Relaxed structures from a DFT study of interstitial C at the Σ5 (310)[001] symmetric tilt grain boundary in CsCl-type RhAl

They can include metastable forms and reference structures, such as a clean host or a free molecule. Learned potentials proposed many of the starting structures, and made any amorphous part.

A periodic cell (Al78CRh78), relaxed in r2SCAN with the first 24 atoms held:
157
Lattice="8.9356 0 0 0 9.419 0 0 0 25.4271" pbc="T T T"
Rh 0 4.357 0
Rh 2.979 4.357 0
Rh 5.957 4.357 0
Al 1.489 8.92 0
Al 4.468 8.92 0
Al 7.446 8.92 0
Rh 0 1.324 1.293
Rh 2.979 1.324 1.293
Rh 5.957 1.324 1.293
Al 1.489 6.071 1.302
Al 4.468 6.071 1.302
Al 7.446 6.071 1.302
Al 1.489 3.238 1.938
Al 4.468 3.238 1.938
Al 7.446 3.238 1.938
Al 1.489 3.238 23.49
Al 4.468 3.238 23.49
Al 7.446 3.238 23.49
Rh 0 1.324 24.134
Rh 2.979 1.324 24.134
Rh 5.957 1.324 24.134
Al 1.489 6.071 24.125
Al 4.468 6.071 24.125
Al 7.446 6.071 24.125
Rh -0.001 7.964 2.084
Rh 2.977 7.963 2.077
Rh 5.958 7.962 2.078
Al 1.489 0.449 3.059
Al 4.467 0.447 3.058
Al 7.446 0.449 3.059
Rh -0.001 5.104 3.057
Rh 2.978 5.103 3.058
Rh 5.956 5.104 3.059
Rh 0 2.351 4.019
Rh 2.979 2.352 4.024
Rh 5.956 2.352 4.024
Al 1.49 7.059 3.971
Al 4.467 7.059 3.969
Al 7.446 7.059 3.971
Al 1.489 4.203 4.949
Al 7.446 4.203 4.949
Al 4.467 4.204 4.953
Rh 0 8.941 4.971
Rh 2.978 8.935 4.957
Rh 5.957 8.935 4.957
Al 1.489 1.419 5.88
Al 4.467 1.416 5.878
Al 7.446 1.419 5.88
Rh 0 6.114 5.856
Rh 2.98 6.112 5.861
Rh 5.955 6.112 5.86
Rh -0.001 3.3 6.84
Al 1.491 8 6.841
Al 4.467 7.998 6.839
Al 7.444 8 6.841
Rh 2.98 3.301 6.859
Rh 5.955 3.301 6.859
Rh -0.001 0.49 7.79
Rh 2.98 0.479 7.764
Rh 5.955 0.479 7.764
Al 1.491 5.207 7.758
Al 4.467 5.204 7.777
Al 7.443 5.207 7.758
Rh 2.979 7.06 8.693
Rh 5.955 7.06 8.693
Rh 8.935 7.061 8.681
Al 4.467 2.349 8.756
Al 1.493 2.36 8.752
Al 7.442 2.359 8.752
Rh -0.001 4.289 9.625
Rh 2.971 4.298 9.666
Rh 5.963 4.297 9.666
Al 1.493 8.961 9.661
Al 4.467 8.971 9.665
Al 7.441 8.961 9.66
Rh 2.969 1.449 10.65
Rh 5.966 1.449 10.65
Rh 8.934 1.437 10.658
Al 1.488 6.17 10.736
Al 7.445 6.169 10.737
Al 4.468 6.162 10.768
Al 4.466 3.348 11.416
Rh 2.985 8.079 11.427
Rh 5.948 8.079 11.426
Rh 8.934 8.084 11.411
Al 1.449 3.381 11.452
Al 7.485 3.38 11.452
Al 1.49 0.444 12.714
Al 7.445 0.446 12.715
Al 4.468 0.512 12.715
C 0 2.392 12.714
Rh 2.967 5.085 12.716
Rh 5.969 5.085 12.716
Rh 0.001 5.449 12.715
Al 4.469 3.349 14.014
Al 1.451 3.382 13.978
Al 7.487 3.382 13.978
Rh 0.002 8.083 14.017
Rh 2.988 8.079 14.001
Rh 5.951 8.079 14
Al 1.49 6.171 14.693
Al 4.47 6.163 14.661
Al 7.447 6.171 14.693
Rh 0.001 1.438 14.767
Rh 2.971 1.449 14.779
Rh 5.967 1.449 14.779
Rh 0.001 4.289 15.805
Rh 2.973 4.298 15.763
Rh 5.965 4.298 15.763
Al 1.496 8.961 15.767
Al 4.469 8.971 15.763
Al 7.442 8.961 15.766
Al 1.494 2.36 16.676
Al 4.468 2.35 16.673
Al 7.444 2.36 16.676
Rh 0.001 7.062 16.747
Rh 2.981 7.061 16.735
Rh 5.957 7.061 16.735
Rh 0 0.491 17.637
Rh 2.981 0.48 17.664
Rh 5.956 0.48 17.664
Al 1.493 5.207 17.67
Al 4.469 5.205 17.652
Al 7.444 5.207 17.67
Rh 0.001 3.3 18.588
Rh 2.981 3.302 18.569
Rh 5.956 3.302 18.57
Al 1.491 8.001 18.587
Al 4.469 7.999 18.589
Al 7.445 8 18.587
Al 1.49 1.419 19.547
Al 7.447 1.419 19.548
Al 4.468 1.417 19.55
Rh 0 6.115 19.572
Rh 2.98 6.112 19.568
Rh 5.956 6.112 19.568
Al 1.49 4.203 20.479
Al 4.468 4.204 20.475
Al 7.446 4.203 20.479
Rh 0 8.941 20.457
Rh 2.978 8.935 20.471
Rh 5.958 8.935 20.471
Rh -0.001 2.351 21.408
Rh 2.979 2.352 21.404
Rh 5.956 2.352 21.404
Al 1.489 7.059 21.456
Al 4.468 7.059 21.459
Al 7.446 7.059 21.456
Al 1.489 0.45 22.368
Al 4.468 0.448 22.37
Al 7.447 0.45 22.368
Rh 0 5.105 22.37
Rh 2.979 5.104 22.369
Rh 5.957 5.104 22.369
Rh 0 7.964 23.343
Rh 2.977 7.962 23.349
Rh 5.958 7.963 23.349

A periodic cell (Al78CRh78), relaxed in r2SCAN with the first 24 atoms held:
157
Lattice="8.9356 0 0 0 9.419 0 0 0 25.4271" pbc="T T T"
Rh 0 4.357 0
Rh 2.979 4.357 0
Rh 5.957 4.357 0
Al 1.489 8.92 0
Al 4.468 8.92 0
Al 7.446 8.92 0
Rh 0 1.324 1.293
Rh 2.979 1.324 1.293
Rh 5.957 1.324 1.293
Al 1.489 6.071 1.302
Al 4.468 6.071 1.302
Al 7.446 6.071 1.302
Al 1.489 3.238 1.938
Al 4.468 3.238 1.938
Al 7.446 3.238 1.938
Al 1.489 3.238 23.49
Al 4.468 3.238 23.49
Al 7.446 3.238 23.49
Rh 0 1.324 24.134
Rh 2.979 1.324 24.134
Rh 5.957 1.324 24.134
Al 1.489 6.071 24.125
Al 4.468 6.071 24.125
Al 7.446 6.071 24.125
Rh 0.001 7.961 2.073
Rh 2.979 7.961 2.073
Rh 5.957 7.961 2.071
Al 1.489 0.445 3.049
Al 4.467 0.445 3.049
Al 7.447 0.445 3.049
Rh 0 5.104 3.055
Rh 2.978 5.104 3.055
Rh 5.957 5.103 3.053
Rh -0.001 2.349 4.012
Rh 2.978 2.349 4.012
Rh 5.957 2.35 4.013
Al 1.489 7.057 3.962
Al 4.467 7.057 3.961
Al 7.446 7.057 3.961
Al 1.489 4.2 4.939
Al 4.467 4.2 4.938
Al 7.447 4.2 4.938
Rh 0 8.933 4.946
Rh 2.978 8.933 4.946
Rh 5.957 8.933 4.942
Rh 5.957 6.108 5.848
Al 1.489 1.414 5.86
Al 4.468 1.413 5.86
Al 7.444 1.413 5.86
Rh -0.001 6.111 5.854
Rh 2.978 6.111 5.854
Rh 2.979 3.292 6.835
Rh 5.957 3.295 6.838
Rh 8.934 3.292 6.835
Al 1.489 7.997 6.821
Al 4.471 7.997 6.818
Al 7.443 7.997 6.818
Rh 2.98 0.476 7.746
Rh 5.957 0.474 7.745
Rh 8.933 0.477 7.746
Al 1.489 5.198 7.735
Al 4.471 5.202 7.744
Al 7.442 5.202 7.744
Al 1.489 2.349 8.73
Al 4.473 2.345 8.732
Al 7.44 2.345 8.732
Rh 2.981 7.066 8.681
Rh 5.956 7.06 8.675
Rh 8.931 7.066 8.681
Rh 2.983 4.297 9.624
Rh 5.957 4.298 9.637
Rh 8.93 4.297 9.625
Al 1.489 8.992 9.624
Al 4.475 8.975 9.642
Al 7.438 8.975 9.643
Rh 2.981 1.444 10.638
Rh 8.932 1.444 10.638
Rh 5.956 1.458 10.639
Al 1.489 6.117 10.619
Al 4.488 6.167 10.728
Al 7.425 6.167 10.728
Al 1.488 3.361 11.404
Al 4.46 3.357 11.41
Al 7.452 3.356 11.411
Rh 0.06 8.037 11.417
Rh 2.918 8.037 11.416
Rh 5.956 8.087 11.406
Al 4.443 0.458 12.714
Al 7.471 0.459 12.714
Al 1.489 0.636 12.714
Rh 2.95 5.149 12.718
Rh 5.958 5.059 12.717
Rh 0.03 5.15 12.718
C 1.489 6.974 12.717
Al 1.491 3.36 14.027
Al 4.463 3.356 14.022
Al 7.455 3.357 14.022
Rh 0.064 8.037 14.01
Rh 2.918 8.037 14.009
Rh 5.96 8.087 14.021
Al 4.491 6.168 14.702
Al 7.427 6.168 14.703
Rh 2.984 1.443 14.791
Rh 8.934 1.443 14.791
Rh 5.959 1.458 14.791
Al 1.491 6.117 14.813
Rh 2.985 4.296 15.805
Rh 5.958 4.297 15.794
Rh 8.932 4.296 15.806
Al 1.491 8.99 15.805
Al 4.477 8.973 15.785
Al 7.44 8.974 15.786
Al 1.49 2.349 16.699
Al 4.475 2.345 16.698
Al 7.441 2.345 16.698
Rh 2.983 7.066 16.748
Rh 8.933 7.067 16.748
Rh 5.958 7.06 16.754
Rh 2.981 0.476 17.682
Rh 5.958 0.473 17.684
Rh 8.935 0.476 17.682
Al 1.49 5.198 17.694
Al 4.472 5.202 17.684
Al 7.444 5.202 17.685
Rh -0.001 3.292 18.593
Rh 2.981 3.292 18.593
Rh 5.958 3.294 18.591
Al 1.49 7.997 18.607
Al 4.472 7.996 18.61
Al 7.444 7.996 18.61
Al 1.49 1.414 19.568
Al 4.47 1.413 19.569
Al 7.445 1.413 19.569
Rh 0 6.111 19.574
Rh 2.979 6.111 19.574
Rh 5.957 6.108 19.581
Al 1.49 4.199 20.49
Al 4.467 4.199 20.49
Al 7.447 4.199 20.49
Rh 0.001 8.933 20.482
Rh 2.978 8.933 20.482
Rh 5.957 8.931 20.486
Rh -0.001 2.349 21.415
Rh 2.978 2.349 21.416
Rh 5.957 2.349 21.415
Al 1.489 7.056 21.465
Al 4.468 7.056 21.467
Al 7.447 7.057 21.467
Al 1.489 0.445 22.378
Al 4.467 0.445 22.378
Al 7.447 0.445 22.378
Rh 0 5.104 22.373
Rh 2.978 5.104 22.373
Rh 5.957 5.102 22.375
Rh 2.977 7.96 23.354
Rh 5.956 7.96 23.356
Rh 8.934 7.96 23.354

A periodic cell (Al78CRh78), relaxed in r2SCAN with the first 24 atoms held:
157
Lattice="8.9356 0 0 0 9.419 0 0 0 25.4271" pbc="T T T"
Rh 0 4.357 0
Rh 2.979 4.357 0
Rh 5.957 4.357 0
Al 1.489 8.92 0
Al 4.468 8.92 0
Al 7.446 8.92 0
Rh 0 1.324 1.293
Rh 2.979 1.324 1.293
Rh 5.957 1.324 1.293
Al 1.489 6.071 1.302
Al 4.468 6.071 1.302
Al 7.446 6.071 1.302
Al 1.489 3.238 1.938
Al 4.468 3.238 1.938
Al 7.446 3.238 1.938
Al 1.489 3.238 23.49
Al 4.468 3.238 23.49
Al 7.446 3.238 23.49
Rh 0 1.324 24.134
Rh 2.979 1.324 24.134
Rh 5.957 1.324 24.134
Al 1.489 6.071 24.125
Al 4.468 6.071 24.125
Al 7.446 6.071 24.125
Rh 0 7.96 2.074
Rh 2.979 7.961 2.075
Rh 5.957 7.961 2.076
Al 1.489 0.445 3.052
Al 4.468 0.445 3.052
Al 7.446 0.445 3.052
Rh 0 5.106 3.06
Rh 2.978 5.104 3.056
Rh 5.957 5.104 3.056
Rh 0 2.353 4.017
Rh 2.978 2.353 4.016
Rh 5.957 2.353 4.016
Al 1.489 7.058 3.966
Al 4.468 7.056 3.966
Al 7.446 7.058 3.966
Al 1.488 4.204 4.945
Al 4.467 4.205 4.943
Al 7.447 4.204 4.945
Rh 0 8.931 4.946
Rh 2.978 8.933 4.947
Rh 5.957 8.933 4.948
Al 1.49 1.417 5.861
Al 4.467 1.419 5.86
Al 7.445 1.417 5.861
Rh 0 6.114 5.868
Rh 2.976 6.109 5.856
Rh 5.959 6.109 5.856
Rh -0.001 3.302 6.848
Rh 2.977 3.303 6.846
Rh 5.957 3.303 6.847
Al 1.489 7.995 6.831
Al 4.467 7.991 6.826
Al 7.446 7.995 6.831
Rh -0.001 0.482 7.729
Rh 2.982 0.478 7.739
Rh 5.952 0.478 7.739
Al 1.48 5.206 7.769
Al 4.467 5.205 7.754
Al 7.455 5.206 7.77
Al 1.491 2.358 8.727
Al 4.467 2.352 8.729
Al 7.443 2.358 8.727
Rh -0.001 7.079 8.715
Rh 2.979 7.055 8.683
Rh 5.955 7.055 8.683
Rh 2.983 4.304 9.649
Rh 5.951 4.304 9.65
Al 4.467 8.947 9.635
Al 1.511 8.983 9.613
Al 7.423 8.983 9.614
Rh -0.001 4.306 9.672
Rh 2.989 1.429 10.616
Rh 5.944 1.428 10.616
Rh 8.935 1.441 10.584
Al 1.494 6.159 10.753
Al 4.467 6.172 10.784
Al 7.44 6.16 10.754
Al 1.538 3.274 11.396
Al 4.466 3.33 11.409
Al 7.396 3.274 11.397
Rh 2.973 8.087 11.409
Rh 5.96 8.086 11.41
Rh 0 8.154 11.408
Al 1.49 0.531 12.715
Al 4.468 0.479 12.715
Al 7.447 0.531 12.714
Rh -0.001 4.757 12.714
Rh 2.979 5.053 12.717
Rh 5.958 5.051 12.716
C 0.002 6.701 12.715
Al 1.54 3.276 14.034
Al 4.47 3.331 14.022
Al 7.399 3.275 14.035
Rh 2.977 8.088 14.017
Rh 5.964 8.088 14.018
Rh 0.002 8.154 14.021
Al 4.47 6.174 14.646
Al 1.498 6.161 14.677
Al 7.441 6.16 14.677
Rh 0.003 1.441 14.846
Rh 2.993 1.429 14.814
Rh 5.948 1.429 14.813
Rh 0.002 4.306 15.758
Rh 2.986 4.304 15.78
Rh 5.953 4.304 15.78
Al 4.47 8.946 15.793
Al 1.515 8.983 15.815
Al 7.425 8.983 15.816
Al 1.494 2.359 16.703
Al 4.47 2.353 16.7
Al 7.445 2.358 16.703
Rh 0.002 7.079 16.714
Rh 2.982 7.056 16.746
Rh 5.957 7.056 16.746
Rh 0.001 0.482 17.699
Rh 2.984 0.478 17.69
Rh 5.954 0.478 17.69
Al 1.481 5.207 17.659
Al 4.469 5.206 17.674
Al 7.457 5.207 17.659
Rh 0.002 3.302 18.58
Rh 2.979 3.303 18.581
Rh 5.959 3.303 18.582
Al 1.491 7.995 18.597
Al 4.469 7.991 18.603
Al 7.447 7.995 18.597
Al 1.491 1.417 19.567
Al 4.469 1.419 19.568
Al 7.446 1.417 19.568
Rh 0.001 6.114 19.56
Rh 2.977 6.109 19.573
Rh 5.96 6.109 19.573
Al 1.489 4.204 20.483
Al 4.469 4.205 20.485
Al 7.448 4.204 20.483
Rh 0.001 8.931 20.482
Rh 2.979 8.933 20.48
Rh 5.958 8.933 20.481
Rh 0 2.352 21.41
Rh 2.978 2.353 21.411
Rh 5.957 2.352 21.411
Al 1.489 7.057 21.462
Al 4.468 7.056 21.462
Al 7.447 7.057 21.462
Al 1.489 0.446 22.376
Al 4.468 0.446 22.375
Al 7.447 0.446 22.376
Rh 0 5.106 22.368
Rh 2.978 5.104 22.372
Rh 5.958 5.104 22.372
Rh -0.001 7.96 23.353
Rh 2.978 7.961 23.352
Rh 5.956 7.961 23.352

A periodic cell (Al78CRh78), relaxed in r2SCAN with the first 24 atoms held:
157
Lattice="8.9356 0 0 0 9.419 0 0 0 25.4271" pbc="T T T"
Rh 0 4.357 0
Rh 2.979 4.357 0
Rh 5.957 4.357 0
Al 1.489 8.92 0
Al 4.468 8.92 0
Al 7.446 8.92 0
Rh 0 1.324 1.293
Rh 2.979 1.324 1.293
Rh 5.957 1.324 1.293
Al 1.489 6.071 1.302
Al 4.468 6.071 1.302
Al 7.446 6.071 1.302
Al 1.489 3.238 1.938
Al 4.468 3.238 1.938
Al 7.446 3.238 1.938
Al 1.489 3.238 23.49
Al 4.468 3.238 23.49
Al 7.446 3.238 23.49
Rh 0 1.324 24.134
Rh 2.979 1.324 24.134
Rh 5.957 1.324 24.134
Al 1.489 6.071 24.125
Al 4.468 6.071 24.125
Al 7.446 6.071 24.125
Rh 0 7.962 2.075
Rh 2.979 7.962 2.075
Rh 5.958 7.962 2.075
Al 1.489 0.446 3.054
Al 4.468 0.445 3.054
Al 7.446 0.446 3.054
Rh -0.001 5.104 3.055
Rh 2.978 5.103 3.053
Rh 5.957 5.103 3.054
Rh 0 2.351 4.017
Rh 2.978 2.351 4.016
Rh 5.957 2.352 4.016
Al 1.489 7.059 3.965
Al 4.468 7.058 3.964
Al 7.446 7.059 3.965
Al 1.488 4.203 4.942
Al 4.467 4.203 4.943
Al 7.447 4.203 4.942
Rh 2.977 8.934 4.95
Rh -0.001 8.935 4.955
Rh 5.957 8.934 4.95
Rh 2.977 6.11 5.85
Rh 5.957 6.11 5.85
Al 1.488 1.416 5.868
Al 4.467 1.417 5.863
Al 7.447 1.416 5.868
Rh -0.001 6.112 5.854
Rh -0.001 3.3 6.844
Rh 2.974 3.302 6.842
Rh 5.96 3.302 6.843
Al 1.488 7.994 6.834
Al 4.467 7.993 6.829
Al 7.447 7.994 6.834
Rh 2.979 0.48 7.744
Rh 5.955 0.48 7.744
Al 4.467 5.208 7.75
Rh -0.001 0.481 7.761
Al 1.486 5.207 7.756
Al 7.448 5.207 7.756
Al 1.482 2.352 8.741
Al 4.467 2.368 8.713
Al 7.453 2.352 8.741
Rh 2.978 7.055 8.679
Rh 5.956 7.055 8.679
Rh 8.935 7.053 8.688
Rh 0 4.299 9.648
Rh 2.978 4.31 9.639
Rh 5.957 4.31 9.64
Al 1.508 8.962 9.638
Al 4.467 8.958 9.635
Al 7.427 8.962 9.638
Rh -0.001 1.445 10.646
Rh 2.995 1.455 10.6
Rh 5.939 1.454 10.599
Al 1.473 6.169 10.787
Al 4.467 6.152 10.761
Al 7.462 6.169 10.787
Al 1.511 3.347 11.4
Al 4.467 3.346 11.407
Al 7.424 3.347 11.4
Rh -0.001 8.093 11.366
Rh 2.993 8.066 11.399
Rh 5.941 8.066 11.398
C 0.002 0.417 12.714
Al 4.469 0.449 12.715
Al 1.869 0.566 12.716
Al 7.07 0.566 12.714
Rh 0 4.974 12.718
Rh 2.984 5.067 12.718
Rh 5.952 5.067 12.717
Al 1.514 3.346 14.031
Al 4.47 3.346 14.025
Al 7.427 3.346 14.031
Rh 2.998 8.063 14.028
Rh 5.945 8.063 14.028
Rh 0.003 8.088 14.06
Al 1.476 6.168 14.646
Al 7.464 6.168 14.646
Al 4.471 6.152 14.671
Rh 0.003 1.443 14.783
Rh 2.999 1.453 14.83
Rh 5.943 1.453 14.829
Rh 0.002 4.297 15.783
Rh 2.981 4.307 15.791
Rh 5.959 4.308 15.791
Al 1.511 8.959 15.788
Al 4.471 8.955 15.792
Al 7.43 8.959 15.788
Al 1.484 2.35 16.689
Al 4.47 2.366 16.716
Al 7.456 2.35 16.689
Rh 0.003 7.052 16.741
Rh 2.982 7.054 16.75
Rh 5.959 7.054 16.75
Rh 0.002 0.479 17.668
Rh 2.982 0.479 17.684
Rh 5.958 0.479 17.684
Al 1.489 5.206 17.673
Al 4.47 5.208 17.68
Al 7.451 5.206 17.673
Rh 0.002 3.299 18.584
Rh 2.978 3.3 18.586
Rh 5.963 3.3 18.586
Al 1.49 7.993 18.594
Al 4.47 7.992 18.599
Al 7.449 7.993 18.594
Al 1.49 1.414 19.56
Al 4.469 1.416 19.565
Al 7.448 1.414 19.56
Rh 0.001 6.111 19.575
Rh 2.979 6.109 19.579
Rh 5.959 6.109 19.579
Al 1.49 4.202 20.486
Al 4.469 4.202 20.485
Al 7.448 4.202 20.486
Rh 0.001 8.934 20.474
Rh 2.979 8.932 20.478
Rh 5.959 8.932 20.478
Rh 0.001 2.35 21.41
Rh 2.979 2.35 21.411
Rh 5.958 2.35 21.412
Al 1.49 7.058 21.463
Al 4.469 7.057 21.463
Al 7.447 7.058 21.463
Al 1.49 0.446 22.373
Al 4.468 0.446 22.374
Al 7.446 0.446 22.373
Rh 0 5.104 22.373
Rh 2.979 5.103 22.374
Rh 5.958 5.103 22.374
Rh -0.001 7.962 23.352
Rh 2.978 7.961 23.352
Rh 5.957 7.961 23.352

A periodic cell (Al78CRh78), relaxed in r2SCAN with the first 24 atoms held:
157
Lattice="8.9356 0 0 0 9.419 0 0 0 25.4271" pbc="T T T"
Rh 0 4.357 0
Rh 2.979 4.357 0
Rh 5.957 4.357 0
Al 1.489 8.92 0
Al 4.468 8.92 0
Al 7.446 8.92 0
Rh 0 1.324 1.293
Rh 2.979 1.324 1.293
Rh 5.957 1.324 1.293
Al 1.489 6.071 1.302
Al 4.468 6.071 1.302
Al 7.446 6.071 1.302
Al 1.489 3.238 1.938
Al 4.468 3.238 1.938
Al 7.446 3.238 1.938
Al 1.489 3.238 23.49
Al 4.468 3.238 23.49
Al 7.446 3.238 23.49
Rh 0 1.324 24.134
Rh 2.979 1.324 24.134
Rh 5.957 1.324 24.134
Al 1.489 6.071 24.125
Al 4.468 6.071 24.125
Al 7.446 6.071 24.125
Rh -0.001 7.962 2.065
Rh 2.979 7.962 2.064
Rh 5.957 7.962 2.069
Al 1.489 0.447 3.045
Al 4.468 0.448 3.045
Al 7.445 0.448 3.045
Rh -0.001 5.106 3.048
Rh 2.978 5.106 3.047
Rh 5.957 5.108 3.049
Rh -0.001 2.358 4.007
Rh 2.978 2.358 4.007
Rh 5.957 2.359 4.005
Al 1.489 7.063 3.953
Al 4.467 7.064 3.955
Al 7.446 7.064 3.955
Al 1.489 4.211 4.933
Al 4.469 4.211 4.931
Al 7.444 4.211 4.931
Rh 2.98 8.939 4.929
Rh 5.957 8.942 4.939
Rh 8.933 8.939 4.929
Al 1.489 1.424 5.849
Al 4.471 1.428 5.847
Al 7.441 1.428 5.847
Rh 2.981 6.118 5.839
Rh 5.956 6.121 5.842
Rh 8.932 6.118 5.84
Rh 2.981 3.314 6.827
Rh 5.956 3.311 6.832
Rh 8.932 3.314 6.827
Al 1.488 7.997 6.791
Al 4.47 8.006 6.816
Al 7.443 8.006 6.816
Rh 2.987 0.493 7.716
Rh 5.956 0.495 7.737
Rh 8.925 0.493 7.716
Al 1.488 5.223 7.742
Al 4.474 5.218 7.74
Al 7.439 5.218 7.74
Al 1.488 2.395 8.691
Al 4.475 2.377 8.722
Al 7.437 2.377 8.722
Rh 2.983 7.073 8.673
Rh 5.956 7.079 8.676
Rh 8.928 7.073 8.673
Al 1.489 8.915 9.449
Rh 2.986 4.34 9.629
Rh 5.956 4.335 9.637
Rh 8.927 4.339 9.629
Al 4.49 8.994 9.631
Al 7.422 8.995 9.632
Rh 0.005 1.538 10.603
Rh 2.97 1.539 10.603
Rh 5.954 1.488 10.642
Al 1.489 6.207 10.786
Al 4.469 6.187 10.774
Al 7.444 6.187 10.774
C 1.489 0.199 11.289
Al 4.473 3.391 11.417
Al 7.438 3.39 11.417
Al 1.488 3.464 11.407
Rh 5.957 8.099 11.421
Rh 2.997 8.168 11.421
Rh 8.917 8.169 11.419
Rh 2.985 5.082 12.748
Rh 5.957 5.065 12.744
Rh 8.93 5.081 12.748
Al 4.507 0.49 12.784
Al 7.409 0.491 12.784
Al 1.491 0.455 13.171
Al 4.469 3.344 14.032
Al 7.45 3.344 14.032
Al 1.491 3.351 14.033
Rh 5.96 8.074 14.042
Rh 3.011 8.057 14.066
Rh 8.908 8.057 14.066
Al 1.491 6.162 14.693
Al 4.483 6.15 14.7
Al 7.435 6.15 14.7
Rh 5.96 1.453 14.838
Rh 3.003 1.466 14.866
Rh 8.917 1.466 14.867
Rh 0 4.302 15.808
Rh 2.982 4.302 15.808
Rh 5.959 4.297 15.809
Al 1.491 8.938 15.828
Al 4.48 8.959 15.813
Al 7.439 8.959 15.813
Al 1.491 2.361 16.73
Al 4.48 2.362 16.735
Al 7.438 2.362 16.735
Rh 2.984 7.05 16.777
Rh 8.935 7.05 16.777
Rh 5.959 7.054 16.77
Rh 0 0.477 17.7
Rh 2.981 0.477 17.7
Rh 5.958 0.475 17.705
Al 1.491 5.204 17.692
Al 4.469 5.204 17.694
Al 7.448 5.204 17.694
Rh 0.001 3.3 18.607
Rh 2.98 3.3 18.607
Rh 5.959 3.301 18.608
Al 1.49 7.991 18.617
Al 4.468 7.991 18.617
Al 7.448 7.991 18.618
Al 1.49 1.413 19.576
Al 4.467 1.413 19.579
Al 7.448 1.413 19.579
Rh 0.001 6.107 19.596
Rh 2.979 6.107 19.596
Rh 5.957 6.108 19.593
Al 1.49 4.201 20.501
Al 4.467 4.202 20.502
Al 7.448 4.202 20.502
Rh 0.001 8.932 20.491
Rh 2.979 8.932 20.491
Rh 5.958 8.931 20.494
Rh 0 2.349 21.422
Rh 2.978 2.349 21.422
Rh 5.957 2.35 21.421
Al 1.49 7.057 21.473
Al 4.468 7.057 21.474
Al 7.447 7.058 21.473
Al 1.489 0.444 22.382
Al 4.468 0.444 22.382
Al 7.447 0.444 22.382
Rh 0 5.103 22.383
Rh 2.979 5.102 22.383
Rh 5.957 5.103 22.382
Rh -0.001 7.961 23.359
Rh 2.978 7.961 23.359
Rh 5.957 7.96 23.36
